Relaxed structures from a DFT study of Fe on Si's site at the Lomer edge dislocation in Si (Fd-3m)

They can include metastable forms and reference structures, such as a clean host or a free molecule. Learned potentials proposed many of the starting structures, and made any amorphous part.

The defect in the dipole's cell (FeSi559, charge -2, net moment 4 μB), relaxed in r2SCAN:
560
Lattice="19.118 -19.3038 -1.9265 19.1181 19.3038 1.9234 0 0 15.3992" pbc="T T T"
Si 29.309 -4.567 -0.089
Si 19.2 -17.248 -0.001
Si 21.215 -15.867 -0.001
Si 17.395 -15.834 0.004
Si 15.892 -11.685 -0.002
Si 19.63 -11.738 -0.001
Si 23.47 -11.732 -0.002
Si 12.125 -11.562 -0.001
Si 25.446 -10.366 -0.003
Si 14.048 -10.297 -0.001
Si 17.781 -10.322 -0.001
Si 21.551 -10.343 -0.002
Si 8.273 -6.474 0
Si 12.114 -6.474 -0.001
Si 15.825 -6.311 -0.001
Si 19.531 -6.193 -0.002
Si 23.405 -6.158 -0.004
Si 27.371 -6.03 0.005
Si 31.249 -6.03 0.005
Si 10.193 -5.24 -0.001
Si 6.49 -5.024 0
Si 13.897 -5.025 -0.001
Si 17.576 -4.816 -0.002
Si 21.394 -4.805 -0.004
Si 25.297 -4.733 -0.017
Si 33.323 -4.734 -0.017
Si 9.003 -1.245 -0.001
Si 11.384 -1.245 0
Si 5.412 -0.765 0
Si 14.973 -0.763 -0.001
Si 1.543 -0.707 0
Si 18.843 -0.706 -0.001
Si 22.714 -0.662 -0.005
Si 35.908 -0.661 -0.006
Si 26.609 -0.546 -0.036
Si 32.013 -0.546 -0.036
Si 18.843 -18.594 1.922
Si 17.583 -14.482 1.927
Si 21.395 -14.496 1.924
Si 19.533 -13.104 1.925
Si 23.394 -13.135 1.923
Si 15.822 -12.997 1.924
Si 10.193 -9.015 1.924
Si 14.049 -9.012 1.924
Si 17.782 -8.985 1.924
Si 21.554 -8.951 1.922
Si 25.447 -8.938 1.929
Si 29.31 -8.92 1.922
Si 8.261 -7.75 1.925
Si 12.125 -7.75 1.924
Si 15.892 -7.625 1.924
Si 19.626 -7.562 1.923
Si 23.471 -7.565 1.92
Si 27.364 -7.485 1.915
Si 10.194 -3.994 1.924
Si 6.582 -3.722 1.925
Si 13.805 -3.722 1.924
Si 17.388 -3.459 1.923
Si 21.216 -3.433 1.921
Si 25.167 -3.34 1.912
Si 33.453 -3.341 1.912
Si 29.31 -3.135 1.866
Si 8.505 -2.479 1.924
Si 11.882 -2.479 1.924
Si 4.985 -2.099 1.924
Si 15.4 -2.098 1.923
Si 19.197 -2.052 1.922
Si 23.058 -2.019 1.918
Si 35.562 -2.019 1.917
Si 27.059 -1.889 1.893
Si 31.562 -1.89 1.893
Si 7.939 1.896 1.925
Si 12.447 1.897 1.925
Si 3.939 2.023 1.925
Si 16.447 2.024 1.924
Si 20.304 2.056 1.923
Si 24.086 2.108 1.928
Si 34.536 2.108 1.926
Si 27.624 2.465 1.91
Si 30.996 2.465 1.91
Si 10.192 3.113 1.925
Si 6.043 3.344 1.924
Si 14.341 3.345 1.925
Si 18.289 3.438 1.924
Si 22.109 3.47 1.929
Si 25.701 3.714 1.922
Si 32.919 3.713 1.922
Si 29.31 3.983 1.92
Si 8.257 7.488 1.924
Si 12.128 7.488 1.925
Si 16.033 7.572 1.925
Si 19.874 7.566 1.924
Si 23.612 7.621 1.923
Si 27.379 7.742 1.923
Si 10.192 8.934 1.923
Si 14.056 8.938 1.924
Si 17.951 8.96 1.924
Si 21.723 8.984 1.923
Si 25.456 9.007 1.923
Si 29.311 9.008 1.923
Si 23.679 12.994 1.923
Si 16.097 13.145 1.923
Si 19.972 13.111 1.924
Si 18.108 14.498 1.922
Si 21.927 14.487 1.923
Si 19.195 -17.251 3.848
Si 21.211 -15.869 3.847
Si 17.386 -15.844 3.848
Si 15.891 -11.684 3.849
Si 19.632 -11.735 3.848
Si 12.124 -11.562 3.849
Si 10.193 -10.296 3.849
Si 14.047 -10.297 3.849
Si 17.781 -10.321 3.849
Si 21.553 -10.342 3.848
Si 8.272 -6.474 3.849
Si 12.114 -6.474 3.849
Si 15.826 -6.311 3.849
Si 19.532 -6.193 3.847
Si 23.401 -6.163 3.846
Si 27.354 -6.031 3.839
Si 31.266 -6.031 3.839
Si 10.193 -5.24 3.849
Si 6.489 -5.024 3.849
Si 13.897 -5.025 3.849
Si 17.578 -4.816 3.848
Si 21.396 -4.804 3.846
Si 25.291 -4.733 3.841
Si 33.329 -4.734 3.841
Si 29.31 -4.552 3.827
Si 9.002 -1.245 3.849
Si 11.384 -1.245 3.849
Si 5.409 -0.766 3.85
Si 14.976 -0.764 3.848
Si 1.536 -0.709 3.849
Si 18.849 -0.709 3.848
Si 22.724 -0.668 3.845
Si 35.897 -0.668 3.844
Si 26.666 -0.555 3.833
Si 31.955 -0.556 3.833
Si 7.544 0.545 3.849
Si 12.841 0.545 3.849
Si 3.601 0.668 3.849
Si 16.784 0.669 3.848
Si 20.66 0.711 3.847
Si 24.532 0.766 3.845
Si 34.09 0.767 3.844
Si 28.118 1.24 3.843
Si 30.503 1.239 3.843
Si 10.192 4.575 3.85
Si 6.17 4.743 3.849
Si 14.215 4.743 3.85
Si 18.109 4.809 3.849
Si 25.609 5.017 3.846
Si 33.013 5.017 3.846
Si 29.311 5.229 3.845
Si 8.23 6.04 3.849
Si 12.154 6.04 3.849
Si 16.109 6.169 3.85
Si 23.681 6.307 3.848
Si 27.392 6.467 3.848
Si 31.23 6.467 3.847
Si 21.721 10.32 3.848
Si 25.455 10.292 3.848
Si 17.949 10.352 3.849
Si 16.031 11.738 3.846
Si 19.876 11.742 3.848
Si 23.612 11.68 3.848
Si 12.138 11.819 3.841
Si 22.115 15.845 3.848
Si 18.286 15.871 3.847
Si 20.305 17.251 3.847
Si 23.467 -11.735 3.851
Si 25.443 -10.37 3.851
Si 21.921 4.822 3.852
Si 19.972 6.201 3.851
Si 14.054 10.366 3.855
Si 18.843 -18.594 5.774
Si 17.583 -14.483 5.769
Si 21.392 -14.499 5.772
Si 19.532 -13.104 5.77
Si 23.39 -13.14 5.772
Si 15.822 -12.998 5.773
Si 10.193 -9.015 5.774
Si 14.049 -9.012 5.774
Si 17.783 -8.985 5.773
Si 21.554 -8.952 5.773
Si 25.451 -8.929 5.772
Si 29.31 -8.919 5.772
Si 8.261 -7.749 5.774
Si 12.125 -7.749 5.774
Si 15.892 -7.624 5.774
Si 19.627 -7.561 5.773
Si 23.471 -7.563 5.773
Si 27.375 -7.47 5.772
Si 10.193 -3.994 5.774
Si 6.582 -3.722 5.774
Si 13.805 -3.722 5.774
Si 17.389 -3.459 5.773
Si 21.218 -3.435 5.773
Si 25.167 -3.342 5.772
Si 33.454 -3.343 5.773
Si 29.31 -3.117 5.772
Si 8.505 -2.479 5.774
Si 11.882 -2.479 5.774
Si 4.983 -2.1 5.775
Si 15.401 -2.098 5.773
Si 19.199 -2.053 5.773
Si 23.059 -2.019 5.773
Si 35.561 -2.019 5.772
Si 27.059 -1.89 5.772
Si 31.56 -1.891 5.772
Si 7.938 1.896 5.774
Si 12.448 1.896 5.774
Si 3.936 2.021 5.774
Si 16.45 2.022 5.773
Si 20.309 2.053 5.773
Si 24.104 2.095 5.773
Si 34.518 2.095 5.772
Si 27.623 2.469 5.772
Si 30.998 2.469 5.773
Si 10.192 3.112 5.774
Si 6.042 3.343 5.774
Si 14.343 3.343 5.774
Si 18.293 3.436 5.773
Si 22.118 3.461 5.773
Si 25.702 3.718 5.773
Si 32.919 3.717 5.772
Si 29.311 3.986 5.772
Si 8.257 7.487 5.775
Si 12.128 7.487 5.775
Si 16.035 7.569 5.777
Si 19.873 7.569 5.774
Si 23.612 7.621 5.773
Si 27.38 7.742 5.773
Si 10.192 8.934 5.772
Si 14.059 8.934 5.777
Si 17.95 8.961 5.774
Si 21.723 8.984 5.773
Si 25.457 9.007 5.773
Si 23.678 12.994 5.773
Si 16.102 13.141 5.772
Si 19.97 13.11 5.773
Si 18.106 14.499 5.772
Si 21.925 14.487 5.773
Si 19.199 -17.249 7.699
Si 21.214 -15.868 7.698
Si 17.395 -15.835 7.692
Si 15.892 -11.685 7.699
Si 19.629 -11.739 7.697
Si 23.467 -11.736 7.693
Si 12.125 -11.562 7.699
Si 25.443 -10.37 7.694
Si 14.048 -10.298 7.698
Si 17.78 -10.322 7.698
Si 21.551 -10.344 7.697
Si 8.272 -6.474 7.699
Si 12.114 -6.474 7.699
Si 15.826 -6.311 7.699
Si 19.532 -6.194 7.698
Si 23.401 -6.163 7.699
Si 27.354 -6.031 7.706
Si 31.266 -6.031 7.706
Si 10.193 -5.24 7.699
Si 6.489 -5.024 7.699
Si 13.897 -5.025 7.699
Si 17.578 -4.816 7.698
Si 21.396 -4.805 7.699
Si 25.291 -4.733 7.703
Si 33.329 -4.734 7.704
Si 29.31 -4.552 7.718
Si 9.002 -1.245 7.699
Si 11.384 -1.245 7.699
Si 5.408 -0.766 7.699
Si 14.976 -0.764 7.698
Si 1.536 -0.709 7.7
Si 18.849 -0.709 7.699
Si 22.724 -0.668 7.701
Si 35.897 -0.668 7.699
Si 26.666 -0.555 7.712
Si 31.955 -0.556 7.711
Si 7.544 0.545 7.699
Si 12.841 0.545 7.699
Si 3.601 0.668 7.699
Si 16.784 0.669 7.698
Si 20.66 0.711 7.699
Si 24.532 0.766 7.701
Si 34.09 0.767 7.7
Si 28.118 1.24 7.701
Si 30.503 1.24 7.702
Si 10.192 4.574 7.699
Si 6.169 4.742 7.699
Si 14.216 4.741 7.699
Si 18.111 4.806 7.698
Si 21.921 4.822 7.694
Si 25.609 5.017 7.7
Si 33.013 5.016 7.699
Si 29.311 5.229 7.7
Si 8.23 6.038 7.699
Si 12.154 6.038 7.699
Si 16.112 6.164 7.699
Si 19.972 6.2 7.696
Si 23.682 6.307 7.698
Si 27.392 6.467 7.698
Si 31.23 6.467 7.697
Si 21.721 10.321 7.698
Si 25.455 10.292 7.698
Si 14.051 10.374 7.699
Si 17.949 10.352 7.699
Si 16.032 11.74 7.699
Si 19.875 11.742 7.698
Si 23.612 11.68 7.698
Si 12.127 11.834 7.699
Si 22.113 15.844 7.698
Si 18.284 15.869 7.699
Si 20.303 17.251 7.698
Si 18.85 -18.593 9.623
Si 17.582 -14.484 9.622
Si 21.395 -14.496 9.622
Si 19.532 -13.106 9.622
Si 23.394 -13.135 9.621
Si 15.822 -12.999 9.624
Si 10.193 -9.016 9.624
Si 14.049 -9.013 9.623
Si 17.782 -8.985 9.623
Si 21.553 -8.953 9.622
Si 25.447 -8.939 9.616
Si 29.31 -8.92 9.623
Si 8.261 -7.75 9.624
Si 12.125 -7.75 9.623
Si 15.892 -7.625 9.623
Si 19.626 -7.563 9.623
Si 23.47 -7.566 9.625
Si 27.363 -7.486 9.63
Si 10.194 -3.994 9.624
Si 6.582 -3.722 9.624
Si 13.805 -3.723 9.623
Si 17.388 -3.459 9.623
Si 21.216 -3.433 9.625
Si 25.167 -3.34 9.633
Si 33.453 -3.341 9.633
Si 8.505 -2.479 9.623
Si 11.882 -2.479 9.624
Si 4.985 -2.099 9.625
Si 15.4 -2.098 9.623
Si 19.197 -2.052 9.624
Si 23.058 -2.019 9.628
Si 35.562 -2.019 9.627
Si 7.939 1.896 9.624
Si 12.447 1.896 9.623
Si 3.938 2.022 9.624
Si 16.447 2.023 9.623
Si 20.305 2.055 9.623
Si 24.086 2.108 9.619
Si 34.535 2.107 9.617
Si 27.624 2.465 9.635
Si 30.996 2.465 9.635
Si 10.192 3.112 9.624
Si 6.043 3.344 9.623
Si 14.342 3.344 9.624
Si 18.29 3.437 9.624
Si 22.109 3.47 9.618
Si 25.702 3.713 9.624
Si 32.919 3.713 9.623
Si 29.31 3.983 9.625
Si 8.257 7.487 9.622
Si 12.128 7.487 9.622
Si 16.035 7.568 9.62
Si 19.875 7.566 9.622
Si 23.612 7.62 9.623
Si 27.379 7.742 9.623
Si 10.192 8.934 9.625
Si 14.059 8.934 9.621
Si 17.952 8.959 9.623
Si 21.723 8.983 9.623
Si 25.456 9.007 9.622
Si 29.311 9.007 9.622
Si 23.678 12.994 9.623
Si 16.102 13.141 9.626
Si 19.97 13.11 9.624
Si 18.106 14.499 9.625
Si 21.925 14.487 9.624
Si 29.31 -3.135 9.679
Si 27.059 -1.889 9.652
Si 31.562 -1.89 9.652
Si 19.201 -17.248 11.548
Si 21.216 -15.866 11.547
Si 17.392 -15.839 11.548
Si 15.892 -11.685 11.548
Si 19.63 -11.739 11.547
Si 23.47 -11.732 11.547
Si 12.125 -11.562 11.548
Si 25.446 -10.366 11.548
Si 14.048 -10.298 11.548
Si 17.781 -10.322 11.548
Si 21.551 -10.344 11.547
Si 8.273 -6.474 11.549
Si 12.114 -6.474 11.548
Si 15.825 -6.312 11.548
Si 19.531 -6.194 11.547
Si 23.405 -6.158 11.548
Si 27.371 -6.03 11.54
Si 31.249 -6.03 11.54
Si 10.193 -5.24 11.549
Si 6.49 -5.024 11.549
Si 13.897 -5.025 11.548
Si 17.576 -4.816 11.548
Si 21.394 -4.806 11.55
Si 9.003 -1.245 11.548
Si 11.384 -1.245 11.549
Si 5.412 -0.765 11.549
Si 14.973 -0.764 11.548
Si 1.542 -0.707 11.549
Si 18.843 -0.706 11.548
Si 35.908 -0.662 11.55
Si 7.546 0.545 11.549
Si 12.839 0.546 11.549
Si 3.605 0.668 11.549
Si 16.78 0.67 11.548
Si 20.653 0.711 11.548
Si 24.514 0.783 11.536
Si 34.108 0.783 11.535
Si 10.193 4.575 11.548
Si 6.17 4.743 11.548
Si 14.215 4.743 11.548
Si 18.109 4.809 11.548
Si 21.922 4.82 11.547
Si 25.608 5.016 11.549
Si 33.013 5.015 11.549
Si 29.311 5.231 11.548
Si 8.23 6.04 11.549
Si 12.154 6.04 11.549
Si 16.109 6.169 11.548
Si 19.973 6.199 11.548
Si 23.681 6.307 11.548
Si 27.391 6.466 11.547
Si 31.231 6.466 11.547
Si 21.721 10.32 11.548
Si 25.455 10.291 11.547
Si 14.054 10.366 11.543
Si 17.949 10.351 11.549
Si 19.876 11.741 11.549
Si 23.612 11.68 11.547
Si 22.115 15.844 11.549
Si 20.305 17.251 11.549
Si 25.297 -4.733 11.562
Si 33.323 -4.734 11.562
Si 29.309 -4.566 11.634
Si 22.714 -0.662 11.551
Si 26.609 -0.546 11.581
Si 32.013 -0.546 11.581
Si 28.114 1.213 11.552
Si 30.508 1.213 11.552
Si 16.032 11.737 11.551
Si 12.138 11.819 11.557
Si 18.286 15.871 11.551
Si 18.851 -18.593 13.473
Si 17.583 -14.484 13.473
Si 21.395 -14.496 13.472
Si 19.532 -13.105 13.473
Si 23.394 -13.135 13.472
Si 15.822 -12.999 13.473
Si 10.193 -9.015 13.474
Si 14.049 -9.013 13.473
Si 17.783 -8.985 13.473
Si 21.555 -8.952 13.472
Si 25.454 -8.929 13.472
Si 29.31 -8.917 13.472
Si 12.125 -7.75 13.473
Si 8.262 -7.75 13.474
Si 15.892 -7.625 13.473
Si 19.627 -7.562 13.472
Si 23.471 -7.564 13.472
Si 27.372 -7.472 13.472
Si 10.193 -3.994 13.474
Si 6.585 -3.723 13.474
Si 13.802 -3.723 13.473
Si 17.379 -3.459 13.472
Si 21.196 -3.431 13.472
Si 25.141 -3.308 13.472
Si 33.48 -3.308 13.472
Fe 29.31 -2.978 13.473
Si 8.506 -2.479 13.473
Si 11.881 -2.479 13.474
Si 4.99 -2.099 13.474
Si 15.395 -2.098 13.473
Si 19.184 -2.052 13.473
Si 23.036 -2.026 13.473
Si 35.584 -2.025 13.472
Si 27.04 -1.903 13.472
Si 31.58 -1.903 13.472
Si 7.939 1.897 13.474
Si 12.446 1.897 13.473
Si 3.94 2.023 13.474
Si 16.447 2.024 13.473
Si 20.304 2.057 13.473
Si 24.09 2.102 13.473
Si 34.532 2.102 13.471
Si 27.628 2.463 13.472
Si 30.993 2.462 13.472
Si 10.192 3.113 13.474
Si 6.044 3.344 13.473
Si 14.341 3.345 13.474
Si 18.288 3.439 13.473
Si 22.112 3.466 13.473
Si 25.704 3.71 13.472
Si 32.917 3.709 13.472
Si 29.311 3.984 13.472
Si 8.257 7.488 13.473
Si 12.127 7.488 13.473
Si 16.033 7.572 13.473
Si 19.874 7.566 13.473
Si 23.611 7.621 13.473
Si 27.379 7.742 13.472
Si 10.192 8.934 13.475
Si 14.056 8.938 13.474
Si 17.951 8.96 13.474
Si 21.723 8.984 13.473
Si 25.456 9.007 13.473
Si 29.311 9.007 13.472
Si 23.679 12.993 13.472
Si 16.098 13.145 13.474
Si 19.972 13.111 13.473
Si 18.108 14.498 13.475
Si 21.927 14.487 13.473
Si 7.546 0.545 15.399
Si 12.839 0.546 15.399
Si 3.605 0.669 15.399
Si 16.78 0.67 15.398
Si 20.653 0.712 15.398
Si 24.514 0.783 15.409
Si 34.108 0.783 15.408
Si 28.114 1.214 15.392
Si 30.508 1.213 15.393
Si 10.193 4.576 15.399
Si 6.17 4.743 15.398
Si 14.215 4.743 15.399
Si 18.108 4.809 15.398
Si 21.922 4.82 15.399
Si 25.608 5.016 15.396
Si 33.014 5.015 15.395
Si 29.311 5.231 15.396
Si 8.23 6.04 15.399
Si 12.154 6.04 15.399
Si 16.108 6.169 15.399
Si 19.972 6.199 15.399
Si 23.681 6.307 15.397
Si 27.391 6.466 15.397
Si 31.231 6.466 15.397
Si 21.721 10.321 15.398
Si 25.455 10.292 15.398
Si 14.048 10.375 15.399
Si 17.948 10.352 15.399
Si 16.031 11.739 15.399
Si 19.876 11.742 15.398
Si 23.612 11.68 15.398
Si 12.13 11.831 15.399
Si 22.123 15.844 15.398
Si 18.305 15.873 15.398
Si 20.317 17.251 15.398
